Relaxed crystal structures

LiGa2AsS2 (I-4m2), relaxed in r2SCAN:
{"group": "I-4m2", "cell": {"a": 3.852, "c": 16.888}, "sites": [["Li", "2a", 0, 0, 0], ["S", "4f", 0, 0.5, 0.0864], ["Ga", "4e", 0, 0, 0.3356], ["As", "2d", 0, 0.5, 0.75]]}

LiInGaAsS2 (Imm2), relaxed in r2SCAN:
{"group": "Imm2", "cell": {"a": 3.973, "b": 3.995, "c": 17.179}, "sites": [["Li", "2a", 0, 0, 0], ["S", "2b", 0, 0.5, 0.081], ["Ga", "2a", 0, 0, 0.6557], ["As", "2b", 0, 0.5, 0.7363], ["In", "2a", 0, 0, 0.3325], ["S", "2b", 0, 0.5, 0.4189]]}

LiGa3Sb2S2 (P-4m2), relaxed in r2SCAN:
{"group": "P-4m2", "cell": {"a": 4.133, "c": 11.386}, "sites": [["Li", "1a", 0, 0, 0], ["S", "2g", 0, 0.5, 0.1147], ["Ga", "2f", 0.5, 0.5, 0.2228], ["Sb", "2g", 0, 0.5, 0.6387], ["Ga", "1d", 0, 0, 0.5]]}

Cd7Ga3Sb3S7 (Pmm2), relaxed in r2SCAN:
{"group": "Pmm2", "cell": {"a": 4.224, "b": 20.895, "c": 5.978}, "sites": [["Ga", "1a", 0, 0, 0], ["Sb", "1c", 0.5, 0, 0.2603], ["Ga", "2h", 0.5, 0.1049, 0.5168], ["Sb", "2g", 0, 0.1062, 0.7714], ["Cd", "2g", 0, 0.2057, 0.0745], ["S", "2h", 0.5, 0.2043, 0.3256], ["Cd", "2h", 0.5, 0.3026, 0.591], ["S", "2g", 0, 0.3066, 0.8312], ["Cd", "2g", 0, 0.4031, 0.0915], ["S", "2h", 0.5, 0.4012, 0.3343], ["Cd", "1d", 0.5, 0.5, 0.589], ["S", "1b", 0, 0.5, 0.832]]}

Mg7Ga3Sb3S7 (Pmm2), relaxed in r2SCAN:
{"group": "Pmm2", "cell": {"a": 4.137, "b": 20.452, "c": 5.818}, "sites": [["Ga", "1a", 0, 0, 0], ["Sb", "1c", 0.5, 0, 0.2698], ["Ga", "2h", 0.5, 0.1074, 0.5266], ["Sb", "2g", 0, 0.1121, 0.7906], ["Mg", "2g", 0, 0.2161, 0.096], ["S", "2h", 0.5, 0.2121, 0.3303], ["Mg", "2h", 0.5, 0.3071, 0.5995], ["S", "2g", 0, 0.3109, 0.8362], ["Mg", "2g", 0, 0.4052, 0.0987], ["S", "2h", 0.5, 0.4035, 0.3396], ["Mg", "1d", 0.5, 0.5, 0.5976], ["S", "1b", 0, 0.5, 0.8383]]}

CdGaAsS (Pmm2), relaxed in r2SCAN:
{"group": "Pmm2", "cell": {"a": 4.049, "b": 12.293, "c": 5.778}, "sites": [["Ga", "1a", 0, 0, 0], ["As", "1c", 0.5, 0, 0.2476], ["Ga", "2h", 0.5, 0.1576, 0.5168], ["As", "2g", 0, 0.1608, 0.7544], ["Cd", "2g", 0, 0.322, 0.0417], ["S", "2h", 0.5, 0.3246, 0.3145], ["Cd", "1d", 0.5, 0.5, 0.5604], ["S", "1b", 0, 0.5, 0.8201]]}

Cd3InGa2As3S3 (Pmm2), relaxed in r2SCAN:
{"group": "Pmm2", "cell": {"a": 4.104, "b": 12.356, "c": 5.9}, "sites": [["In", "1a", 0, 0, 0], ["As", "1c", 0.5, 0, 0.2754], ["Ga", "2h", 0.5, 0.1642, 0.5171], ["As", "2g", 0, 0.1721, 0.7441], ["Cd", "2g", 0, 0.3268, 0.0405], ["S", "2h", 0.5, 0.3273, 0.3043], ["Cd", "1d", 0.5, 0.5, 0.5559], ["S", "1b", 0, 0.5, 0.8075]]}

ZnGaAsS (Pmm2), relaxed in r2SCAN:
{"group": "Pmm2", "cell": {"a": 3.921, "b": 19.52, "c": 5.533}, "sites": [["Ga", "1a", 0, 0, 0], ["As", "1c", 0.5, 0, 0.2554], ["Ga", "2h", 0.5, 0.104, 0.4976], ["As", "2g", 0, 0.1044, 0.7545], ["Ga", "2g", 0, 0.206, 0.0123], ["As", "2h", 0.5, 0.2094, 0.2654], ["Zn", "2h", 0.5, 0.307, 0.5335], ["S", "2g", 0, 0.3084, 0.7808], ["Zn", "2g", 0, 0.404, 0.0446], ["S", "2h", 0.5, 0.4049, 0.2851], ["Zn", "1d", 0.5, 0.5, 0.5435], ["S", "1b", 0, 0.5, 0.7858]]}

Cd2Zn3InGa4As5S5 (Pmm2), relaxed in r2SCAN:
{"group": "Pmm2", "cell": {"a": 3.993, "b": 19.97, "c": 5.709}, "sites": [["In", "1a", 0, 0, 0.0134], ["As", "1c", 0.5, 0, 0.3], ["Ga", "2h", 0.5, 0.1053, 0.5142], ["As", "2g", 0, 0.1102, 0.759], ["Ga", "2g", 0, 0.2062, 0.0262], ["As", "2h", 0.5, 0.204, 0.2665], ["Cd", "2h", 0.5, 0.3058, 0.5471], ["S", "2g", 0, 0.3102, 0.8297], ["Zn", "2g", 0, 0.4089, 0.0609], ["S", "2h", 0.5, 0.4105, 0.2886], ["Zn", "1d", 0.5, 0.5, 0.556], ["S", "1b", 0, 0.5, 0.792]]}

Cd2Zn3In2Ga3As5S5 (Pmm2), relaxed in r2SCAN:
{"group": "Pmm2", "cell": {"a": 4.037, "b": 20.255, "c": 5.705}, "sites": [["Ga", "1a", 0, 0, 0], ["As", "1c", 0.5, 0, 0.2452], ["Ga", "2h", 0.5, 0.0976, 0.4994], ["As", "2g", 0, 0.0972, 0.7434], ["In", "2g", 0, 0.2018, 0.0155], ["As", "2h", 0.5, 0.2024, 0.2935], ["Cd", "2h", 0.5, 0.3101, 0.5391], ["S", "2g", 0, 0.3147, 0.8148], ["Zn", "2g", 0, 0.4107, 0.0482], ["S", "2h", 0.5, 0.4116, 0.2743], ["Zn", "1d", 0.5, 0.5, 0.543], ["S", "1b", 0, 0.5, 0.7777]]}

Zn5Ga5SbAs4S5 (Pmm2), relaxed in r2SCAN:
{"group": "Pmm2", "cell": {"a": 3.958, "b": 19.702, "c": 5.576}, "sites": [["Ga", "1a", 0, 0, 0], ["Sb", "1c", 0.5, 0, 0.2877], ["Ga", "2h", 0.5, 0.1122, 0.5333], ["As", "2g", 0, 0.1092, 0.7847], ["Ga", "2g", 0, 0.2091, 0.0475], ["As", "2h", 0.5, 0.2148, 0.2959], ["Zn", "2h", 0.5, 0.3104, 0.5681], ["S", "2g", 0, 0.3105, 0.813], ["Zn", "2g", 0, 0.4052, 0.0776], ["S", "2h", 0.5, 0.4064, 0.3164], ["Zn", "1d", 0.5, 0.5, 0.5767], ["S", "1b", 0, 0.5, 0.8175]]}

Cd2Zn3InGa4As5S5 (Pm), relaxed in r2SCAN:
{"group": "Pm", "cell": {"a": 5.677, "b": 3.999, "c": 20.057, "beta": 89.95}, "sites": [["Ga", "1a", 0, 0, 0], ["As", "1b", 0.2483, 0.5, 0.0023], ["Ga", "1b", 0.4995, 0.5, 0.101], ["As", "1a", 0.7458, 0, 0.0991], ["In", "1a", 0.0147, 0, 0.2057], ["As", "1b", 0.2961, 0.5, 0.2071], ["Cd", "1b", 0.5386, 0.5, 0.3162], ["S", "1a", 0.8175, 0, 0.3207], ["Zn", "1a", 0.0486, 0, 0.4181], ["S", "1b", 0.2763, 0.5, 0.4191], ["Zn", "1b", 0.5442, 0.5, 0.5084], ["S", "1a", 0.7799, 0, 0.5092], ["Zn", "1a", 0.0485, 0, 0.6], ["S", "1b", 0.276, 0.5, 0.5977], ["Cd", "1b", 0.5349, 0.5, 0.7017], ["S", "1a", 0.8179, 0, 0.6987], ["Ga", "1a", 0.0134, 0, 0.8027], ["As", "1b", 0.2555, 0.5, 0.8035], ["Ga", "1b", 0.4985, 0.5, 0.9031], ["As", "1a", 0.7482, 0, 0.8999]]}

Cd2Zn3InGa4As5S5 (Pmm2), relaxed in r2SCAN:
{"group": "Pmm2", "cell": {"a": 8.01, "b": 20.043, "c": 5.677}, "sites": [["Ga", "1a", 0, 0, 0], ["Ga", "1c", 0.5, 0, 0.0008], ["As", "2e", 0.2516, 0, 0.2487], ["Ga", "4i", 0.2542, 0.099, 0.4998], ["As", "2g", 0, 0.0978, 0.7379], ["As", "2h", 0.5, 0.1017, 0.7569], ["In", "2g", 0, 0.2021, 0.0121], ["Ga", "2h", 0.5, 0.2012, 0.0192], ["As", "4i", 0.2608, 0.2017, 0.2753], ["Cd", "4i", 0.2554, 0.3072, 0.5373], ["S", "2g", 0, 0.3145, 0.8058], ["S", "2h", 0.5, 0.3073, 0.8288], ["Zn", "2g", 0, 0.4096, 0.0481], ["Zn", "2h", 0.5, 0.4084, 0.049], ["S", "4i", 0.2505, 0.4106, 0.2758], ["Zn", "2f", 0.25, 0.5, 0.5439], ["S", "1b", 0, 0.5, 0.7792], ["S", "1d", 0.5, 0.5, 0.78]]}
